Relaxed structures from a DFT study of these cases:
- Ni (Fm-3m)
- pseudomorphic Ni on Pd(111)

They can include metastable forms and reference structures, such as a clean host or a free molecule. Learned potentials proposed many of the starting structures, and made any amorphous part.

Whole layers (NiPd8, net moment 4.1 μB), relaxed in r2SCAN+rVV10 with the first 2 atoms held:
9
Lattice="2.7509 0 0 1.3755 2.3824 0 0 0 37.7" pbc="T T F"
Pd 1.375 0.794 2
Pd 2.751 1.588 4.246
Pd 2.751 0 6.487
Pd 1.375 0.794 8.736
Pd 2.75 1.589 10.986
Pd 2.75 0.001 13.237
Pd 1.375 0.795 15.499
Pd 2.75 1.589 17.788
Ni 2.75 0.001 19.784

Whole layers (NiPd8, net moment 4.1 μB), relaxed in r2SCAN+rVV10 with the first 2 atoms held:
9
Lattice="2.7509 0 0 1.3755 2.3824 0 0 0 37.7" pbc="T T F"
Pd 1.375 0.794 2
Pd 2.751 1.588 4.246
Pd 0 0.001 6.486
Pd 1.376 0.796 8.735
Pd 2.752 1.59 10.985
Pd 0.002 0.003 13.235
Pd 1.378 0.796 15.496
Pd 2.754 1.59 17.788
Ni 1.379 0.794 19.788

Whole layers (NiPd8, net moment 1.9 μB), relaxed in PBEsol with the first 2 atoms held:
9
Lattice="2.7403 0 0 1.3701 2.3732 0 0 0 37.5545" pbc="T T F"
Pd 1.37 0.791 1.992
Pd 2.74 1.582 4.23
Pd 0 0 6.46
Pd 1.37 0.791 8.694
Pd 2.74 1.582 10.931
Pd 0 0 13.172
Pd 1.37 0.791 15.417
Pd 2.74 1.582 17.669
Ni 0 0 19.643

Whole layers (NiPd8, net moment 2.1 μB), relaxed in rev-vdW-DF2 with the first 2 atoms held:
9
Lattice="2.769 0 0 1.3845 2.3981 0 0 0 37.9481" pbc="T T F"
Pd 1.385 0.799 2.013
Pd 2.769 1.599 4.274
Pd 0 0 6.527
Pd 1.385 0.799 8.786
Pd 2.769 1.599 11.046
Pd 0 0 13.311
Pd 1.384 0.799 15.58
Pd 2.769 1.599 17.857
Ni 0 0 19.852

Whole layers (NiPd8, net moment 3.4 μB), relaxed in RPBE with the first 2 atoms held:
9
Lattice="2.8144 0 0 1.4072 2.4373 0 0 0 38.5694" pbc="T T F"
Pd 1.407 0.812 2.046
Pd 2.814 1.625 4.344
Pd 0 0 6.633
Pd 1.407 0.812 8.93
Pd 2.815 1.625 11.23
Pd 0 0 13.533
Pd 1.407 0.812 15.841
Pd 2.815 1.625 18.161
Ni 1.407 2.437 20.18

Whole layers (Ni2Pd8, net moment 5 μB), relaxed in r2SCAN+rVV10 with the first 2 atoms held:
10
Lattice="2.7509 0 0 1.3755 2.3824 0 0 0 37.7" pbc="T T F"
Pd 1.375 0.794 2
Pd 2.751 1.588 4.246
Pd 2.751 0 6.486
Pd 1.375 0.795 8.736
Pd 2.75 1.589 10.985
Pd 2.75 0.001 13.238
Pd 1.374 0.795 15.501
Pd 2.749 1.589 17.785
Ni 2.749 0.002 19.806
Ni 1.373 0.796 21.62

Whole layers (Ni2Pd8, net moment 5.1 μB), relaxed in r2SCAN+rVV10 with the first 2 atoms held:
10
Lattice="2.7509 0 0 1.3755 2.3824 0 0 0 37.7" pbc="T T F"
Pd 1.375 0.794 2
Pd 2.751 1.588 4.246
Pd 1.377 2.381 6.486
Pd 1.377 0.792 8.734
Pd 2.753 1.586 10.983
Pd 1.378 2.379 13.237
Pd 1.379 0.791 15.5
Pd 2.754 1.585 17.782
Ni 1.379 2.379 19.782
Ni 2.754 1.585 21.607

Whole layers (Ni2Pd8, net moment 2.5 μB), relaxed in PBEsol with the first 2 atoms held:
10
Lattice="2.7403 0 0 1.3701 2.3732 0 0 0 37.5545" pbc="T T F"
Pd 1.37 0.791 1.992
Pd 2.74 1.582 4.23
Pd 0 0 6.459
Pd 1.37 0.791 8.694
Pd 2.74 1.582 10.929
Pd 0 0 13.169
Pd 1.37 0.791 15.415
Pd 2.74 1.582 17.672
Ni 0 0 19.699
Ni 1.37 0.791 21.473

Whole layers (Ni2Pd8, net moment 2.9 μB), relaxed in rev-vdW-DF2 with the first 2 atoms held:
10
Lattice="2.769 0 0 1.3845 2.3981 0 0 0 37.9481" pbc="T T F"
Pd 1.385 0.799 2.013
Pd 2.769 1.599 4.274
Pd 0 0 6.527
Pd 1.385 0.799 8.785
Pd 2.769 1.599 11.044
Pd 0 0 13.308
Pd 1.385 0.799 15.578
Pd 2.769 1.599 17.86
Ni 1.385 2.398 19.904
Ni 1.385 0.799 21.694

Whole layers (Ni2Pd8, net moment 4.2 μB), relaxed in RPBE with the first 2 atoms held:
10
Lattice="2.8144 0 0 1.4072 2.4373 0 0 0 38.5694" pbc="T T F"
Pd 1.407 0.812 2.046
Pd 2.814 1.625 4.344
Pd 0 0 6.633
Pd 1.407 0.813 8.931
Pd 2.814 1.625 11.229
Pd 2.814 0 13.532
Pd 1.407 0.813 15.841
Pd 2.814 1.625 18.167
Ni 2.814 0 20.242
Ni 1.407 0.813 22.066

Whole layers (Ni3Pd8, net moment 6 μB), relaxed in r2SCAN+rVV10 with the first 2 atoms held:
11
Lattice="2.7509 0 0 1.3755 2.3824 0 0 0 37.7" pbc="T T F"
Pd 1.375 0.794 2
Pd 2.751 1.588 4.246
Pd 2.751 0 6.487
Pd 1.375 0.794 8.736
Pd 2.75 1.589 10.986
Pd 2.75 0.001 13.237
Pd 1.374 0.795 15.498
Pd 2.749 1.589 17.781
Ni 2.749 0.001 19.806
Ni 1.374 0.796 21.668
Ni 2.749 1.59 23.487

Whole layers (Ni3Pd8, net moment 6 μB), relaxed in r2SCAN+rVV10 with the first 2 atoms held:
11
Lattice="2.7509 0 0 1.3755 2.3824 0 0 0 37.7" pbc="T T F"
Pd 1.375 0.794 2
Pd 2.751 1.588 4.246
Pd 0.001 0 6.486
Pd 1.377 0.795 8.734
Pd 2.753 1.589 10.983
Pd 0.003 0.001 13.234
Pd 1.379 0.795 15.496
Pd 2.754 1.589 17.78
Ni 0.003 0.001 19.802
Ni 1.379 0.795 21.661
Ni 0.003 0.001 23.478

Whole layers (Ni3Pd8, net moment 2.7 μB), relaxed in PBEsol with the first 2 atoms held:
11
Lattice="2.7403 0 0 1.3701 2.3732 0 0 0 37.5545" pbc="T T F"
Pd 1.37 0.791 1.992
Pd 2.74 1.582 4.23
Pd 0 0 6.46
Pd 1.37 0.791 8.694
Pd 2.74 1.582 10.929
Pd 0 0 13.168
Pd 1.37 0.791 15.413
Pd 2.74 1.582 17.671
Ni 0 0 19.703
Ni 1.37 0.791 21.535
Ni 2.74 1.582 23.337

Whole layers (Ni3Pd8, net moment 3 μB), relaxed in rev-vdW-DF2 with the first 2 atoms held:
11
Lattice="2.769 0 0 1.3845 2.3981 0 0 0 37.9481" pbc="T T F"
Pd 1.385 0.799 2.013
Pd 2.769 1.599 4.274
Pd 0 0 6.527
Pd 1.385 0.799 8.785
Pd 2.769 1.599 11.043
Pd 0 0 13.305
Pd 1.385 0.799 15.574
Pd 2.769 1.598 17.857
Ni 1.385 2.398 19.907
Ni 1.385 0.799 21.752
Ni 2.769 1.598 23.572

Whole layers (Ni3Pd8, net moment 4.7 μB), relaxed in RPBE with the first 2 atoms held:
11
Lattice="2.8144 0 0 1.4072 2.4373 0 0 0 38.5694" pbc="T T F"
Pd 1.407 0.812 2.046
Pd 2.814 1.625 4.344
Pd 0 0 6.633
Pd 1.408 0.812 8.931
Pd 2.815 1.625 11.23
Pd 1.408 2.437 13.531
Pd 1.408 0.812 15.838
Pd 2.815 1.624 18.163
Ni 1.408 2.437 20.249
Ni 1.408 0.812 22.134
Ni 2.815 1.624 23.99

Whole layers (NiPd8, net moment 4.3 μB), relaxed in r2SCAN+rVV10 with the first 2 atoms held:
9
Lattice="2.7509 0 0 1.3755 2.3824 0 0 0 37.7" pbc="T T F"
Pd 1.375 0.794 2
Pd 2.751 1.588 4.246
Pd 0 0 6.484
Pd 1.375 0.794 8.732
Pd 2.751 1.588 10.983
Pd 0 0 13.247
Pd 1.375 0.794 15.536
Ni 2.751 1.588 17.542
Pd 0 0 19.541

Whole layers (NiPd8, net moment 4.2 μB), relaxed in r2SCAN+rVV10 with the first 2 atoms held:
9
Lattice="2.7509 0 0 1.3755 2.3824 0 0 0 37.7" pbc="T T F"
Pd 1.375 0.794 2
Pd 2.751 1.588 4.246
Pd 1.376 2.382 6.486
Pd 1.376 0.793 8.735
Pd 2.752 1.587 10.987
Pd 1.376 2.381 13.251
Pd 1.376 0.792 15.538
Ni 2.752 1.586 17.535
Pd 1.377 0.791 19.566

Whole layers (NiPd8, net moment 2.2 μB), relaxed in PBEsol with the first 2 atoms held:
9
Lattice="2.7403 0 0 1.3701 2.3732 0 0 0 37.5545" pbc="T T F"
Pd 1.37 0.791 1.992
Pd 2.74 1.582 4.23
Pd 0 0 6.459
Pd 1.37 0.791 8.694
Pd 2.74 1.582 10.934
Pd 0 0 13.181
Pd 1.37 0.791 15.438
Ni 2.74 1.582 17.433
Pd 0 0 19.438

Whole layers (NiPd8, net moment 2.4 μB), relaxed in rev-vdW-DF2 with the first 2 atoms held:
9
Lattice="2.769 0 0 1.3845 2.3981 0 0 0 37.9481" pbc="T T F"
Pd 1.385 0.799 2.013
Pd 2.769 1.599 4.274
Pd 0 0 6.527
Pd 1.385 0.799 8.785
Pd 2.769 1.599 11.048
Pd 0 0 13.319
Pd 1.385 0.799 15.602
Ni 2.769 1.599 17.612
Pd 0 0 19.635

Whole layers (NiPd8, net moment 3.5 μB), relaxed in RPBE with the first 2 atoms held:
9
Lattice="2.8144 0 0 1.4072 2.4373 0 0 0 38.5694" pbc="T T F"
Pd 1.407 0.812 2.046
Pd 2.814 1.625 4.344
Pd 0 0 6.631
Pd 1.407 0.812 8.928
Pd 2.814 1.625 11.229
Pd 0 0 13.539
Pd 1.407 0.812 15.867
Ni 2.814 1.625 17.91
Pd 0 0 19.96
